Relaxed structures from a DFT study of randomly placed Si atoms on Al sites in Al (Fm-3m); 2.9 per 100 lattice sites

They can include metastable forms, forms that only their symmetry keeps from distorting, and reference structures, such as a clean host or a free molecule. Many lattices were held, and may come from another functional. Learned potentials proposed many of the starting structures, and made any amorphous part.

A periodic cell (202 Al and 6 Si atoms), relaxed in PBEsol with the lattice free:
208
Lattice="3.983 -9.9992 10.0205 4.0243 -8.0554 -12.0975 13.9879 6.0085 -0.0102" pbc="T T T"
Al 6.065 -8.077 -10.105
Al 8.023 -6.054 -10.106
Al 12.012 -6.057 -10.103
Al 14.026 -4.064 -10.094
Al 18.027 -4.053 -10.115
Al 10.013 -4.046 -10.089
Al 16.026 -2.049 -10.091
Al 6.022 -10.054 -8.09
Al 10.006 -10.05 -8.1
Al 8.014 -8.068 -8.095
Al 4.027 -8.05 -8.082
Al 12.002 -8.048 -8.102
Al 6.016 -6.048 -8.079
Al 10.009 -6.05 -8.089
Al 14.022 -6.045 -8.11
Al 17.997 -6.047 -8.112
Al 16.015 -4.053 -8.11
Al 8.01 -4.04 -8.067
Al 12.012 -4.043 -8.085
Al 14.007 -2.04 -8.081
Al 16.01 -0.036 -8.07
Al 6.01 -12.053 -6.088
Al 10.008 -12.05 -6.086
Al 8.006 -10.046 -6.084
Al 12.008 -10.049 -6.086
Al 6.012 -8.041 -6.066
Al 10.008 -8.039 -6.077
Al 14.003 -8.044 -6.087
Al 18.005 -8.044 -6.095
Al 8.008 -6.04 -6.071
Al 12.01 -6.038 -6.08
Al 16.002 -6.04 -6.091
Al 6.007 -4.031 -6.056
Al 10.006 -4.033 -6.063
Al 14.006 -4.036 -6.076
Al 18.006 -4.036 -6.083
Al 12.006 -2.022 -6.06
Al 16.01 -2.024 -6.067
Al 3.996 -6.039 -6.044
Al 2.016 -4.04 -6.033
Al 8.005 -2.019 -6.048
Al 14.011 -0.024 -6.048
Al 10.013 -14.051 -4.076
Al 12.012 -12.051 -4.079
Al 16.006 -12.054 -4.086
Al 8.006 -12.047 -4.071
Al 6.006 -10.038 -4.067
Al 10.003 -10.039 -4.067
Al 14.005 -10.045 -4.077
Al 18.002 -10.05 -4.084
Al 3.997 -8.02 -4.058
Al 8.002 -8.035 -4.063
Al 12.005 -8.038 -4.07
Al 15.998 -8.039 -4.079
Al 19.998 -8.044 -4.082
Al 10.003 -6.028 -4.061
Al 14.002 -6.032 -4.07
Al 18 -6.035 -4.08
Al 12.003 -4.023 -4.056
Al 15.997 -4.027 -4.066
Al 14.01 -2.008 -4.053
Al 6.001 -6.026 -4.048
Al 3.994 -4.016 -4.022
Al 8.003 -4.023 -4.049
Al 5.997 -2.019 -4.034
Al 9.993 -2.014 -4.039
Al 7.992 0.002 -4.009
Al 12.001 -0.008 -4.04
Si 16.007 -0.009 -4.047
Al 14.004 1.975 -4.036
Al 10.005 -16.047 -2.07
Al 16.007 -14.061 -2.093
Al 8.003 -14.044 -2.064
Al 12.008 -14.045 -2.071
Al 6.003 -12.04 -2.058
Al 10.002 -12.042 -2.062
Al 14.002 -12.043 -2.074
Al 18.008 -12.049 -2.081
Al 8.002 -10.034 -2.058
Al 12.003 -10.036 -2.062
Al 16 -10.04 -2.071
Al 20.009 -10.049 -2.073
Al 10 -8.031 -2.051
Al 14.001 -8.033 -2.061
Al 17.998 -8.037 -2.068
Al 11.996 -6.022 -2.053
Al 15.994 -6.027 -2.065
Al 13.995 -4.019 -2.05
Al 17.992 -4.02 -2.057
Al 15.994 -2.003 -2.06
Al 6.001 -8.026 -2.048
Al 3.988 -6.015 -2.047
Al 7.997 -6.02 -2.042
Al 2.01 -4.024 -2.029
Al 5.993 -4.005 -2.029
Al 9.989 -4.011 -2.041
Si 4.01 -2.048 -2.048
Al 7.969 -2.006 -2.02
Al 11.993 -2.005 -2.034
Al 5.961 -0.021 -2.004
Al 9.981 0.004 -2.025
Al 14.002 -0.004 -2.044
Al 11.997 1.995 -2.02
Al 14.017 3.998 -2.011
Al 8.011 -16.058 -0.057
Al 10.001 -14.042 -0.055
Al 11.996 -12.035 -0.056
Al 16.004 -12.044 -0.068
Al 13.996 -10.028 -0.057
Al 17.996 -10.04 -0.061
Al 15.994 -8.031 -0.055
Al 19.995 -8.035 -0.059
Al 17.993 -6.024 -0.054
Al 8.003 -12.038 -0.046
Al 6 -10.03 -0.04
Al 9.997 -10.03 -0.046
Al 4 -8.018 -0.034
Al 7.996 -8.021 -0.038
Al 11.994 -8.024 -0.042
Al 5.996 -6.017 -0.034
Al 9.988 -6.012 -0.039
Al 13.993 -6.017 -0.043
Al 3.992 -4.01 -0.022
Al 7.973 -3.992 -0.029
Al 11.992 -4.009 -0.031
Al 15.987 -4.013 -0.046
Al 2.103 -1.978 -0.017
Al 5.893 -1.967 -0.017
Al 9.978 -1.997 -0.024
Al 13.986 -2.006 -0.033
Al 0.027 -0.009 0.005
Al 7.966 0.006 -0.034
Al 11.994 0.021 -0.015
Al 15.986 -0.006 -0.034
Si 3.989 0.087 -0.008
Al 6.014 2.007 -0.028
Al 9.987 1.997 -0.015
Al 13.998 2.012 -0.007
Al 12.006 3.988 0.002
Al 7.999 -14.037 1.959
Al 6 -12.033 1.969
Al 9.993 -12.028 1.959
Al 13.994 -12.028 1.953
Al 7.997 -10.021 1.973
Al 11.989 -10.021 1.963
Al 15.995 -10.025 1.96
Al 5.997 -8.017 1.974
Al 9.994 -8.019 1.973
Al 13.989 -8.019 1.968
Al 17.99 -8.024 1.96
Al 3.987 -6.006 1.981
Al 7.993 -6.012 1.977
Al 11.991 -6.013 1.973
Al 15.982 -6.013 1.963
Al 2 -4.003 1.986
Al 5.982 -4 1.979
Al 9.982 -4.001 1.977
Al 13.988 -4.007 1.972
Al 17.988 -4.013 1.965
Si 3.985 -2.052 2.029
Al 7.967 -1.992 1.97
Al 11.985 -1.998 1.981
Al 15.98 -2.002 1.975
Al 5.943 -0.013 1.978
Al 9.989 0.012 1.982
Al 13.976 0.014 1.978
Si 11.988 1.999 1.967
Al 7.992 -12.025 3.98
Al 5.995 -10.022 3.985
Al 9.991 -10.015 3.982
Al 13.986 -10.016 3.974
Al 3.99 -8.01 3.992
Al 7.998 -8.018 3.995
Al 11.987 -8.012 3.986
Al 15.983 -8.017 3.98
Al 5.989 -6.008 3.994
Al 9.989 -6.01 3.99
Al 13.99 -6.013 3.985
Al 17.987 -6.014 3.979
Al 3.982 -3.993 3.993
Al 7.989 -4 3.992
Al 11.986 -4.003 3.99
Al 15.986 -4.008 3.983
Al 9.979 -1.997 3.992
Al 13.983 -2 3.987
Al 11.982 0.019 3.982
Al 15.982 0.01 3.984
Al 5.999 -12.024 5.997
Al 7.993 -10.032 5.998
Al 5.995 -8.014 6.003
Al 9.995 -8.014 6.016
Al 13.979 -8.01 6.004
Al 3.985 -6.004 6.01
Al 7.993 -6.006 6.003
Al 11.983 -6.019 6.011
Al 15.991 -6.008 5.994
Al 9.987 -3.998 6.001
Al 13.983 -4.005 5.998
Al 17.986 -4.007 6.002
Al 11.981 -1.992 6
Al 15.983 -2.002 6.004
Al 6.034 -10.032 8.023
Al 3.994 -8.013 8.017
Al 7.997 -8.009 8.022
Si 11.98 -8.011 8
Al 9.995 -6.013 8.01
Al 13.973 -6.015 8.008
Al 15.988 -4.006 8.01

A periodic cell (202 Al and 6 Si atoms), relaxed in PBEsol with the lattice free:
208
Lattice="4.0332 -8.0064 -12.0024 -12.0288 4.0435 -8.0048 8.0222 12.054 -4.0452" pbc="T T T"
Al -1.963 4.058 -22.039
Al 0.029 6.077 -22.046
Al 2.033 6.067 -20.053
Al -5.986 -1.96 -20.017
Al -3.977 0.048 -20.024
Al -1.965 2.053 -20.042
Al -3.986 4.064 -20.033
Al 0.031 4.058 -20.047
Al -1.983 6.071 -20.039
Al 0.023 8.08 -20.045
Al -5.988 -3.974 -18.008
Al -8.002 -1.957 -18.01
Al -3.985 -1.963 -18.017
Al -5.993 0.045 -18.015
Al -1.981 0.042 -18.023
Al 4.035 2.045 -18.039
Al -3.984 2.052 -18.025
Al 0.026 2.052 -18.031
Al -1.985 4.061 -18.03
Al 2.027 4.056 -18.041
Al 6.041 4.055 -18.049
Al -3.99 6.072 -18.03
Al 0.024 6.067 -18.041
Al 4.031 6.064 -18.046
Al -1.981 8.075 -18.033
Al 2.025 8.076 -18.04
Al 0.02 10.088 -18.047
Al -3.99 -3.974 -16.006
Al 0.022 -3.982 -16.018
Al -5.996 -1.965 -16.003
Al -1.982 -1.973 -16.017
Al 2.028 -1.973 -16.021
Al -8.001 0.043 -16.005
Al -3.992 0.043 -16.01
Al 0.02 0.035 -16.019
Al 4.032 0.031 -16.029
Al -1.986 2.047 -16.019
Al 2.025 2.047 -16.027
Al 6.041 2.041 -16.036
Al -5.995 2.053 -16.012
Al 8.037 4.05 -16.044
Al -3.99 4.058 -16.021
Al 0.02 4.061 -16.029
Al 4.03 4.055 -16.037
Al -1.985 6.074 -16.029
Al 2.027 6.074 -16.029
Al 6.029 6.062 -16.046
Al -3.99 8.077 -16.032
Al 0.036 8.075 -16.028
Al 4.009 8.075 -16.027
Al -1.987 10.084 -16.04
Al 2.033 10.083 -16.036
Al 4.004 10.075 -14.057
Al 0.019 -5.993 -14.01
Al -1.992 -3.983 -14.003
Al 2.026 -3.985 -14.012
Al -3.995 -1.962 -13.995
Al 0.012 -1.974 -14.011
Al 4.033 -1.984 -14.022
Al -5.987 0.035 -13.992
Al -1.994 0.037 -14.011
Al 2.021 0.033 -14.023
Al 6.038 0.026 -14.03
Al -3.998 2.037 -14.004
Al 0.017 2.042 -14.021
Al 4.025 2.04 -14.028
Al 8.043 2.033 -14.032
Al -8.003 2.052 -14.009
Al 6.03 4.046 -14.036
Al 10.047 4.045 -14.039
Al -5.998 4.054 -14.016
Al -1.988 4.062 -14.02
Al 2.021 4.055 -14.03
Al -3.991 6.067 -14.016
Al 0.022 6.079 -14.027
Al 4.012 6.068 -14.04
Al 8.034 6.057 -14.045
Al -5.989 8.071 -14.021
Al -1.988 8.092 -14.021
Si 2.003 8.059 -14.02
Al 6.018 8.07 -14.045
Al -3.991 10.079 -14.036
Al 0.027 10.064 -14.039
Al -1.985 12.078 -14.043
Al 4 8.071 -12.059
Si -1.986 10.14 -12.101
Al 2.001 10.059 -12.061
Al 0.025 12.089 -12.058
Al 2.026 -5.998 -12.005
Al 0.01 -3.985 -12.004
Al 4.028 -3.992 -12.012
Al -2.003 -1.97 -12.008
Al 2.018 -1.981 -12.014
Al 6.037 -1.985 -12.02
Al -8.001 0.032 -11.999
Si -3.988 0.039 -12.019
Al 0.007 0.03 -12.015
Al 4.025 0.025 -12.021
Al -10.011 2.049 -12.006
Al -5.989 2.029 -12.006
Al -2.006 2.034 -12.009
Al 2.015 2.038 -12.023
Al 6.03 2.035 -12.028
Al -3.997 4.044 -12.016
Al 0.012 4.047 -12.023
Al 4.018 4.048 -12.031
Al 8.037 4.039 -12.036
Al -8.001 4.05 -12.013
Al 10.044 6.05 -12.042
Al -5.991 6.063 -12.018
Al -1.992 6.064 -12.014
Al 2.003 6.079 -12.042
Al 6.022 6.053 -12.039
Al -3.937 8.083 -12.01
Al -0.045 8.087 -12.014
Al 8.029 8.061 -12.045
Al -5.989 10.071 -12.029
Al -3.993 12.08 -12.045
Al -1.989 14.086 -12.05
Al -3.939 10.044 -10.06
Al -0.049 10.048 -10.065
Al 4.007 10.069 -10.054
Al -1.997 12.068 -10.059
Al 2.002 12.069 -10.062
Al 0.018 14.079 -10.065
Al 2.017 -3.994 -10.003
Al 0.005 -1.979 -10.005
Al 4.029 -1.989 -10.013
Al -5.99 0.032 -10.015
Al -2.02 0.028 -10.02
Al 2.013 0.025 -10.014
Al 6.032 0.02 -10.018
Al -7.996 2.032 -9.997
Al -4.01 2.024 -10.007
Al 0.006 2.033 -10.013
Al 4.023 2.03 -10.02
Al -10.016 4.046 -10.011
Al -6.005 4.029 -10.004
Al -1.995 4.043 -10.022
Al 2.016 4.042 -10.027
Al 6.025 4.036 -10.028
Al 0.007 6.044 -10.024
Al 4.014 6.049 -10.041
Al 8.032 6.05 -10.037
Al -8.008 6.056 -10.02
Al -3.996 6.051 -10.027
Si -1.985 8.005 -9.986
Al -5.993 8.059 -10.025
Al 1.996 8.061 -10.049
Al 6.018 8.058 -10.047
Al -8.008 10.069 -10.029
Al 1.995 10.063 -8.056
Al 0 12.065 -8.052
Al 4.01 12.067 -8.054
Al 2.007 14.071 -8.055
Al -2.011 -1.978 -8.005
Al 2.014 -1.987 -8.004
Al -4.025 0.03 -8.015
Al -0.002 0.035 -8.001
Al 4.021 0.022 -8.012
Si -6.017 2.026 -8.007
Al -1.999 2.028 -8.008
Al 2.001 2.029 -8.005
Al 6.026 2.023 -8.02
Al -8.013 4.035 -8.011
Al -4.005 4.026 -8.018
Al 0 4.023 -8.009
Al 4.024 4.034 -8.024
Al -6.013 6.041 -8.015
Al -1.998 6.046 -8.03
Al 2.013 6.038 -8.027
Al 6.024 6.039 -8.032
Al -4.002 8.049 -8.026
Al 0.002 8.047 -8.035
Al 4.011 8.051 -8.042
Al 8.036 8.05 -8.039
Al -2 10.043 -8.044
Al 6.023 10.056 -8.044
Al 2.015 -3.998 -5.999
Al 0.003 -1.986 -6.006
Al -1.998 0.028 -6.012
Al 2.005 0.025 -6.009
Al -4.018 2.022 -6.023
Si 0.006 2.014 -6.016
Al 4.018 2.019 -6.014
Al -6.01 4.018 -6.026
Al -1.991 4.013 -6.014
Al 2.002 4.019 -6.018
Al -4.002 6.037 -6.023
Al 0 6.033 -6.026
Al 4.02 6.031 -6.024
Al -2.001 8.043 -6.028
Al 2.006 8.045 -6.033
Al 6.022 8.046 -6.037
Al 4.005 10.053 -6.038
Al 8.033 10.051 -6.047
Al 6.015 12.06 -6.048
Al 0.003 0.023 -4.019
Al -1.999 2.018 -4.026
Al 2.001 2.02 -4.026
Al 0.005 4.011 -4.028
Al 4.024 4.023 -4.014
Al 2.011 6.03 -4.024
Al 4.018 8.036 -4.028
Al 6.018 10.046 -4.04
Al 0.001 2.011 -2.013
Al 2.011 4.017 -2.015
Al 0.002 0.001 -0.001

A periodic cell (202 Al and 6 Si atoms), relaxed in PBEsol with the lattice free:
208
Lattice="-0.0014 8.0169 12.0426 -0.2474 -12.0301 8.0316 16.0454 0.2261 -0.1522" pbc="T T T"
Al 8.02 0.112 -0.076
Al 12.045 0.166 -0.109
Al 0.012 -0.005 0.014
Al 7.975 -1.893 1.933
Al 12.008 -1.837 1.915
Al 5.981 0.068 1.947
Al 10.019 0.136 1.912
Al 14.031 0.18 1.891
Al -0.045 -2.007 2.038
Si 3.972 -1.938 1.953
Al 1.997 -0.029 2.011
Al 9.916 -5.869 3.92
Al 7.925 -3.893 3.932
Al 11.96 -3.835 3.898
Al 15.945 -3.768 3.859
Al 5.929 -1.925 3.939
Al 9.972 -1.867 3.917
Si 13.997 -1.806 3.883
Al 7.979 0.106 3.934
Al 12.019 0.152 3.901
Al 10.028 2.139 3.915
Al 14.048 2.196 3.88
Al 1.873 -5.97 3.991
Al 5.869 -5.917 3.955
Al 3.887 -3.898 3.952
Si 1.893 -1.988 4.017
Al -0.04 -0.027 4.016
Al 3.945 0.004 3.956
Al 1.991 2.008 3.992
Al 5.981 2.075 3.95
Al 9.867 -7.877 5.919
Al 13.877 -7.819 5.877
Al 7.878 -5.899 5.945
Al 11.903 -5.843 5.902
Al 9.917 -3.864 5.926
Al 13.935 -3.805 5.868
Al 7.927 -1.895 5.937
Al 11.967 -1.837 5.889
Al 9.976 0.134 5.925
Al 13.99 0.182 5.876
Al 7.99 2.115 5.944
Al 12.014 2.165 5.904
Al 10.032 4.149 5.928
Al 14.047 4.206 5.887
Al 1.829 -8.001 5.982
Al 5.835 -7.931 5.964
Al -0.143 -6.014 6.013
Al 3.858 -5.947 5.973
Al 1.883 -3.967 5.989
Al 5.884 -3.921 5.952
Al -0.085 -2.011 5.991
Al 3.898 -1.951 5.963
Al 1.937 0.008 5.989
Al 5.944 0.075 5.956
Al -0.03 1.994 6.019
Al 3.97 2.046 5.972
Al 9.809 -9.883 7.933
Al 13.834 -9.836 7.894
Al 11.852 -7.851 7.913
Al 9.867 -5.876 7.933
Al 13.888 -5.812 7.898
Al 11.906 -3.841 7.912
Al 9.928 -1.864 7.934
Al 13.943 -1.809 7.886
Al 11.958 0.166 7.916
Al 9.985 2.148 7.934
Al 13.993 2.198 7.897
Al 12.022 4.177 7.914
Al 1.787 -10.009 8.013
Al 5.788 -9.949 7.968
Al -0.182 -8.024 8.029
Al 3.811 -7.969 7.991
Al 7.825 -7.909 7.954
Al 1.844 -5.987 8.009
Al 5.842 -5.925 7.981
Al -0.132 -4.013 8.023
Al 3.869 -3.951 7.99
Al 7.881 -3.896 7.952
Al 1.887 -1.984 8.009
Al 5.897 -1.925 7.961
Al -0.073 -0.005 8.023
Al 3.922 0.05 7.987
Al 7.946 0.108 7.955
Al 1.957 2.033 8.003
Al 5.964 2.087 7.97
Al -0.016 4.01 8.023
Al 3.987 4.065 7.98
Al 7.999 4.126 7.951
Al 11.806 -9.86 9.925
Al 9.822 -7.879 9.942
Al 13.843 -7.828 9.906
Al 11.859 -5.847 9.926
Al 9.877 -3.873 9.94
Al 13.896 -3.811 9.912
Al 11.918 -1.836 9.926
Al 9.941 0.142 9.949
Al 13.948 0.193 9.914
Al 11.971 2.17 9.933
Al 9.99 4.146 9.941
Al 14.008 4.204 9.912
Al 12.036 6.183 9.923
Al -0.224 -10.044 10.044
Al 3.764 -9.985 10.002
Al 7.775 -9.919 9.961
Al 1.796 -7.99 10.033
Al 5.798 -7.942 9.981
Al 3.811 -5.964 10.017
Al 7.838 -5.903 9.964
Al 1.85 -3.994 10.034
Al 5.853 -3.926 9.986
Al -0.123 -2.008 10.044
Al 3.879 -1.951 10.001
Al 7.891 -1.893 9.962
Al 1.901 0.026 10.032
Al 5.914 0.08 9.984
Al -0.065 2.002 10.047
Al 3.936 2.062 10.007
Al 7.956 2.111 9.961
Al 1.968 4.042 10.021
Al 5.972 4.092 9.979
Al -0.002 6.017 10.046
Al 4 6.071 9.998
Al 8.001 6.125 9.964
Al -0.161 -6.011 10.055
Al 11.814 -7.854 11.935
Al 13.851 -5.82 11.913
Al 11.872 -3.835 11.934
Al 9.893 -1.862 11.948
Al 13.911 -1.799 11.936
Al 11.941 0.166 11.949
Al 15.92 0.227 11.924
Al 13.958 2.192 11.934
Al 11.985 4.176 11.936
Al 14.025 6.209 11.927
Al 3.762 -7.956 12.008
Al 7.787 -7.913 11.967
Si 1.802 -5.98 12.028
Al 5.803 -5.936 11.985
Al 9.833 -5.875 11.951
Al 3.818 -3.965 12.013
Al 7.846 -3.898 11.972
Al 1.857 -1.977 12.037
Al 5.852 -1.925 11.996
Al 3.888 0.06 12.018
Al 7.906 0.111 11.97
Al 1.918 2.041 12.046
Al 5.927 2.092 11.988
Al 9.947 2.136 11.953
Al 3.944 4.082 12.018
Al 7.968 4.121 11.966
Al 1.986 6.044 12.042
Al 5.968 6.094 12
Al 10.01 6.153 11.952
Al 4.004 8.062 12.008
Al -0.212 -8.017 12.05
Al -0.157 -4.013 12.053
Al -0.047 4.014 12.061
Al 11.822 -5.846 13.94
Al 13.86 -3.808 13.92
Al 11.892 -1.82 13.939
Si 13.913 0.191 13.93
Al 11.949 2.16 13.941
Al 13.972 4.215 13.934
Al 1.756 -7.988 14.018
Al 5.757 -7.934 13.99
Al -0.199 -6.011 14.035
Al 3.767 -5.957 13.998
Al 7.797 -5.905 13.974
Al 1.808 -3.975 14.032
Al 5.811 -3.927 13.998
Al 9.847 -3.862 13.956
Al 3.825 -1.948 14.028
Al 7.854 -1.891 13.978
Al 1.863 0.023 14.048
Al 5.872 0.089 13.994
Al 9.903 0.142 13.954
Al 3.893 2.078 14.019
Al 7.911 2.121 13.977
Al 5.921 4.106 13.992
Al 9.965 4.147 13.957
Al -0.157 -1.994 14.068
Al -0.103 2.008 14.057
Al 1.936 4.081 14.052
Al 13.821 -5.811 15.923
Al 11.834 -3.837 15.942
Al 13.871 -1.791 15.908
Al 11.9 0.17 15.93
Al 13.932 2.189 15.908
Al 1.764 -5.984 16.035
Al 5.76 -5.926 15.999
Al 9.794 -5.871 15.968
Al 3.776 -3.941 16.015
Al 7.808 -3.899 15.983
Si 1.812 -1.982 16.032
Al 5.821 -1.919 16.004
Al 9.853 -1.86 15.958
Al -0.15 -0.009 16.036
Al 3.837 0.049 16.016
Al 7.863 0.117 15.981
Al -0.191 -3.997 16.053
Al 13.825 -3.811 17.929
Al 11.841 -1.84 17.944
Al 1.78 -3.978 18.039
Al 5.778 -3.924 18.009
Al 9.801 -3.869 17.974
Al -0.184 -2.008 18.042
Al 3.788 -1.956 18.013
Al 7.821 -1.892 17.985
